Relaxed structures from a DFT study of these cases:
- atomic C on the Si-terminated TaSi2(10-12) surface; 1.0 C atoms/nm²
- subsurface interstitial C under the Si-terminated TaSi2(10-12) surface; 1.0 C atoms/nm²
- inward diffusion of C at the Si-terminated TaSi2(10-12) surface; 1.0 C atoms/nm²
- outward diffusion of C at the Si-terminated TaSi2(10-12) surface; 1.0 C atoms/nm²
- the transition state for diffusion of C into the Si-terminated TaSi2(10-12) surface; 1.0 C atoms/nm²

They can include metastable forms, forms that only their symmetry keeps from distorting, and reference structures, such as a clean host or a free molecule. Many lattices were held, and may come from another functional. Learned potentials proposed many of the starting structures, and made any amorphous part.

A slab (1 C, 52 Si and 24 Ta atoms), relaxed in rev-vdW-DF2 with the first 24 atoms held:
77
Lattice="9.6002 0 0 0 10.607 0 0 0 23.9" pbc="T T F"
Si 1.147 6.573 5.538
Si 5.947 6.573 5.538
Si 3.547 10.157 5.5
Si 8.347 10.157 5.5
Si 2.4 2.47 5.988
Si 7.2 2.47 5.988
Si 3.654 5.536 6.361
Si 8.454 5.536 6.361
Ta 1.2 9.047 6.38
Ta 6 9.047 6.38
Ta 0 1.433 6.81
Ta 4.8 1.433 6.81
Ta 1.2 4.425 7.24
Ta 6 4.425 7.24
Si 3.654 7.937 7.259
Si 8.454 7.937 7.259
Si 2.4 0.395 7.632
Si 7.2 0.395 7.632
Si 3.547 3.315 8.12
Si 8.347 3.315 8.12
Si 1.147 6.899 8.082
Si 5.947 6.899 8.082
Si 0 9.819 8.569
Si 4.8 9.819 8.569
Si 1.249 2.266 8.941
Si 6.049 2.264 8.933
Ta 3.581 5.785 8.983
Ta 8.393 5.792 8.983
Ta 2.389 8.766 9.408
Ta 7.189 8.767 9.402
Ta 3.596 1.161 9.823
Ta 8.398 1.169 9.819
Si 1.235 4.674 9.837
Si 6.058 4.667 9.819
Si 4.784 7.747 10.202
Si 0.001 7.755 10.239
Si 1.138 0.047 10.721
Si 5.935 0.055 10.717
Si 3.534 3.648 10.689
Si 8.351 3.665 10.706
Si 2.377 6.579 11.177
Si 7.203 6.57 11.167
Si 3.65 9.64 11.539
Si 8.448 9.649 11.514
Ta 1.202 2.532 11.577
Ta 6.001 2.545 11.554
Ta 4.816 5.529 11.95
Ta 0.011 5.573 12.025
Si 3.642 1.427 12.424
Si 8.453 1.447 12.417
Ta 5.979 8.516 12.368
Ta 1.203 8.543 12.485
Si 2.389 4.508 12.793
Si 7.185 4.508 12.809
Si 3.62 7.379 13.204
Si 5.915 0.348 13.338
Si 1.093 0.39 13.325
Si 8.346 7.457 13.3
Si 4.794 3.238 13.818
Si 0.002 3.318 13.818
Ta 3.49 9.81 14.102
Ta 8.27 9.918 14.053
Si 5.962 6.377 14.279
Si 1.194 6.535 14.422
Ta 2.39 2.291 14.5
Ta 7.197 2.273 14.49
Ta 3.603 5.219 14.911
Ta 8.403 5.297 14.937
C 1.614 8.45 14.868
Si 5.877 8.758 14.997
Si 4.821 1.24 15.353
Si 0.063 1.098 15.46
Si 3.295 7.643 15.616
Si 5.983 4.33 15.713
Si 1.186 4.355 15.73
Si 8.229 7.809 15.758
Si 0.431 9.367 16.068

A slab (1 C, 52 Si and 24 Ta atoms), relaxed in rev-vdW-DF2 with the first 24 atoms held:
77
Lattice="9.6002 0 0 0 10.607 0 0 0 23.9" pbc="T T F"
Si 1.147 6.573 5.538
Si 5.947 6.573 5.538
Si 3.547 10.157 5.5
Si 8.347 10.157 5.5
Si 2.4 2.47 5.988
Si 7.2 2.47 5.988
Si 3.654 5.536 6.361
Si 8.454 5.536 6.361
Ta 1.2 9.047 6.38
Ta 6 9.047 6.38
Ta 0 1.433 6.81
Ta 4.8 1.433 6.81
Ta 1.2 4.425 7.24
Ta 6 4.425 7.24
Si 3.654 7.937 7.259
Si 8.454 7.937 7.259
Si 2.4 0.395 7.632
Si 7.2 0.395 7.632
Si 3.547 3.315 8.12
Si 8.347 3.315 8.12
Si 1.147 6.899 8.082
Si 5.947 6.899 8.082
Si 0 9.819 8.569
Si 4.8 9.819 8.569
Si 1.253 2.266 8.934
Si 6.051 2.262 8.931
Ta 3.586 5.79 8.978
Ta 8.392 5.787 8.974
Ta 2.389 8.768 9.413
Ta 7.19 8.771 9.413
Ta 3.595 1.162 9.828
Ta 8.395 1.159 9.824
Si 1.244 4.675 9.826
Si 6.049 4.669 9.823
Si 4.785 7.753 10.215
Si 9.594 7.754 10.227
Si 1.133 0.051 10.726
Si 5.938 0.057 10.73
Si 8.351 3.648 10.687
Si 3.55 3.651 10.689
Si 7.187 6.566 11.15
Si 2.386 6.581 11.161
Ta 5.999 2.539 11.548
Ta 1.206 2.537 11.562
Si 3.638 9.639 11.555
Si 8.446 9.651 11.551
Ta 4.801 5.558 11.966
Ta 9.598 5.552 11.979
Si 8.456 1.443 12.422
Si 3.647 1.453 12.42
Ta 1.176 8.525 12.425
Ta 5.981 8.508 12.399
Si 2.385 4.513 12.792
Si 7.186 4.519 12.782
Si 1.135 0.369 13.339
Si 3.539 7.398 13.303
Si 8.336 7.421 13.257
Si 5.96 0.327 13.383
Si 0.004 3.274 13.81
Si 4.807 3.275 13.797
Ta 8.356 9.877 14.135
Si 6.018 6.379 14.228
Ta 3.516 9.85 14.202
Si 1.207 6.393 14.285
Ta 2.4 2.31 14.491
Ta 7.198 2.308 14.482
Ta 8.406 5.24 14.918
Ta 3.611 5.253 14.916
Si 5.887 8.73 15.071
Si 0.932 8.753 15.112
Si 0.039 1.292 15.351
Si 4.856 1.292 15.352
Si 1.174 4.347 15.728
Si 5.98 4.359 15.717
Si 8.18 7.685 15.687
Si 3.695 7.658 15.912
C 2.535 9.068 15.888

A slab (1 C, 52 Si and 24 Ta atoms), relaxed in rev-vdW-DF2 with the first 24 atoms held:
77
Lattice="9.6002 0 0 0 10.607 0 0 0 23.9" pbc="T T F"
Si 1.147 6.573 5.538
Si 5.947 6.573 5.538
Si 3.547 10.157 5.5
Si 8.347 10.157 5.5
Si 2.4 2.47 5.988
Si 7.2 2.47 5.988
Si 3.654 5.536 6.361
Si 8.454 5.536 6.361
Ta 1.2 9.047 6.38
Ta 6 9.047 6.38
Ta 0 1.433 6.81
Ta 4.8 1.433 6.81
Ta 1.2 4.425 7.24
Ta 6 4.425 7.24
Si 3.654 7.937 7.259
Si 8.454 7.937 7.259
Si 2.4 0.395 7.632
Si 7.2 0.395 7.632
Si 3.547 3.315 8.12
Si 8.347 3.315 8.12
Si 1.147 6.899 8.082
Si 5.947 6.899 8.082
Si 0 9.819 8.569
Si 4.8 9.819 8.569
Si 1.256 2.269 8.928
Si 6.052 2.262 8.927
Ta 3.578 5.792 8.985
Ta 8.393 5.788 8.977
Ta 2.39 8.771 9.407
Ta 7.191 8.765 9.413
Ta 3.594 1.169 9.83
Ta 8.392 1.153 9.839
Si 1.241 4.679 9.829
Si 6.037 4.665 9.824
Si 4.775 7.755 10.208
Si 0.004 7.758 10.251
Si 1.137 0.037 10.714
Si 5.933 0.05 10.723
Si 3.551 3.661 10.688
Si 8.352 3.651 10.691
Si 7.163 6.56 11.127
Si 2.351 6.601 11.164
Ta 6.016 2.534 11.54
Si 3.651 9.641 11.546
Ta 1.226 2.534 11.556
Si 8.438 9.632 11.554
Ta 4.782 5.581 11.967
Ta 9.597 5.553 11.989
Si 3.697 1.437 12.436
Si 8.468 1.42 12.438
Ta 5.962 8.506 12.382
Ta 1.118 8.529 12.559
Si 2.379 4.523 12.785
Si 7.147 4.512 12.762
Si 1.229 0.445 13.248
Si 8.212 7.328 13.241
Si 3.478 7.425 13.3
Si 6.028 0.342 13.37
Si 0.021 3.294 13.771
Si 4.805 3.288 13.806
Ta 8.466 9.775 14.106
Ta 3.681 9.902 14.12
Si 5.927 6.393 14.298
Si 1.128 6.443 14.362
Ta 7.216 2.323 14.494
Ta 2.418 2.35 14.496
Ta 8.324 5.161 14.91
Ta 3.558 5.265 14.928
C 0.524 8.24 14.947
Si 6.049 8.83 15.004
Si 0.084 1.22 15.407
Si 4.912 1.307 15.356
Si 1.465 9.725 15.365
Si 1.117 4.338 15.728
Si 5.924 4.331 15.734
Si 8.5 7.565 15.68
Si 3.912 7.715 15.688

A slab (1 C, 52 Si and 24 Ta atoms), relaxed in rev-vdW-DF2 with the first 24 atoms held:
77
Lattice="9.6002 0 0 0 10.607 0 0 0 23.9" pbc="T T F"
Si 1.147 6.573 5.538
Si 5.947 6.573 5.538
Si 3.547 10.157 5.5
Si 8.347 10.157 5.5
Si 2.4 2.47 5.988
Si 7.2 2.47 5.988
Si 3.654 5.536 6.361
Si 8.454 5.536 6.361
Ta 1.2 9.047 6.38
Ta 6 9.047 6.38
Ta 0 1.433 6.81
Ta 4.8 1.433 6.81
Ta 1.2 4.425 7.24
Ta 6 4.425 7.24
Si 3.654 7.937 7.259
Si 8.454 7.937 7.259
Si 2.4 0.395 7.632
Si 7.2 0.395 7.632
Si 3.547 3.315 8.12
Si 8.347 3.315 8.12
Si 1.147 6.899 8.082
Si 5.947 6.899 8.082
Si 0 9.819 8.569
Si 4.8 9.819 8.569
Si 1.252 2.266 8.943
Si 6.05 2.266 8.934
Ta 3.582 5.787 8.982
Ta 8.386 5.788 8.976
Ta 2.388 8.767 9.411
Ta 7.185 8.766 9.39
Ta 3.598 1.169 9.825
Ta 8.401 1.174 9.821
Si 1.24 4.669 9.841
Si 6.052 4.676 9.834
Si 4.789 7.747 10.217
Si 9.588 7.742 10.221
Si 1.143 0.058 10.721
Si 5.94 0.059 10.715
Si 3.547 3.653 10.698
Si 8.349 3.663 10.706
Si 2.383 6.562 11.164
Si 7.206 6.579 11.177
Si 3.658 9.645 11.534
Si 8.447 9.639 11.479
Ta 1.22 2.534 11.587
Ta 6.01 2.55 11.556
Ta 4.809 5.55 11.983
Ta 0.011 5.554 12.02
Si 3.665 1.438 12.437
Si 8.465 1.447 12.427
Ta 1.182 8.529 12.397
Ta 5.971 8.52 12.396
Si 2.394 4.508 12.814
Si 7.189 4.508 12.823
Si 5.96 0.373 13.316
Si 3.535 7.409 13.27
Si 8.348 7.423 13.335
Si 1.141 0.368 13.368
Si 4.808 3.247 13.844
Si 0.008 3.307 13.844
Ta 8.342 9.883 14.006
Ta 3.609 9.873 14.098
Si 1.204 6.421 14.344
Si 5.988 6.381 14.261
Ta 2.411 2.285 14.522
Ta 7.219 2.282 14.513
Ta 3.622 5.242 14.927
Ta 8.405 5.302 14.952
Si 5.984 8.778 15.04
Si 1.4 8.79 15.065
Si 4.898 1.235 15.369
Si 0.006 0.893 15.614
Si 1.198 4.348 15.749
Si 5.996 4.341 15.733
Si 3.783 7.691 15.699
Si 8.378 7.979 15.882
C 9.501 9.528 15.888

A slab (1 C, 52 Si and 24 Ta atoms), relaxed in rev-vdW-DF2 with the first 24 atoms held:
77
Lattice="9.6002 0 0 0 10.607 0 0 0 23.9" pbc="T T F"
Si 1.147 6.573 5.538
Si 5.947 6.573 5.538
Si 3.547 10.157 5.5
Si 8.347 10.157 5.5
Si 2.4 2.47 5.988
Si 7.2 2.47 5.988
Si 3.654 5.536 6.361
Si 8.454 5.536 6.361
Ta 1.2 9.047 6.38
Ta 6 9.047 6.38
Ta 0 1.433 6.81
Ta 4.8 1.433 6.81
Ta 1.2 4.425 7.24
Ta 6 4.425 7.24
Si 3.654 7.937 7.259
Si 8.454 7.937 7.259
Si 2.4 0.395 7.632
Si 7.2 0.395 7.632
Si 3.547 3.315 8.12
Si 8.347 3.315 8.12
Si 1.147 6.899 8.082
Si 5.947 6.899 8.082
Si 0 9.819 8.569
Si 4.8 9.819 8.569
Si 1.253 2.266 8.936
Si 6.049 2.268 8.933
Ta 3.594 5.787 8.978
Ta 8.392 5.792 8.986
Ta 2.385 8.766 9.417
Ta 7.187 8.77 9.408
Ta 3.598 1.159 9.821
Ta 8.394 1.164 9.824
Si 1.247 4.676 9.829
Si 6.05 4.672 9.828
Si 4.793 7.753 10.22
Si 9.594 7.75 10.227
Si 1.134 0.057 10.715
Si 5.937 0.063 10.704
Si 3.552 3.649 10.68
Si 8.349 3.664 10.701
Si 2.387 6.572 11.154
Si 7.176 6.58 11.159
Si 3.651 9.638 11.547
Si 8.442 9.657 11.542
Ta 1.195 2.539 11.562
Ta 6.013 2.551 11.562
Ta 0.01 5.561 11.993
Ta 4.807 5.552 11.974
Si 3.663 1.429 12.411
Si 8.46 1.459 12.416
Ta 1.199 8.525 12.426
Ta 5.966 8.525 12.42
Si 2.431 4.453 12.783
Si 7.196 4.529 12.839
Si 8.34 7.479 13.182
Si 1.123 0.368 13.311
Si 5.926 0.391 13.278
Si 3.522 7.405 13.296
Si 0.004 3.277 13.835
Si 4.818 3.251 13.821
Ta 3.487 9.858 14.125
Ta 8.307 9.931 14.119
Si 1.337 6.325 14.217
Si 5.966 6.458 14.274
Ta 2.41 2.25 14.49
Ta 7.206 2.282 14.494
Ta 3.653 5.224 14.923
Ta 8.513 5.372 14.973
Si 5.869 9.094 15.066
Si 0.99 8.846 15.154
Si 0.076 1.243 15.356
Si 4.888 1.191 15.364
C 0.305 7.091 15.596
Si 8.167 7.791 15.585
Si 1.286 4.264 15.695
Si 6.056 4.361 15.69
Si 3.97 7.672 15.704
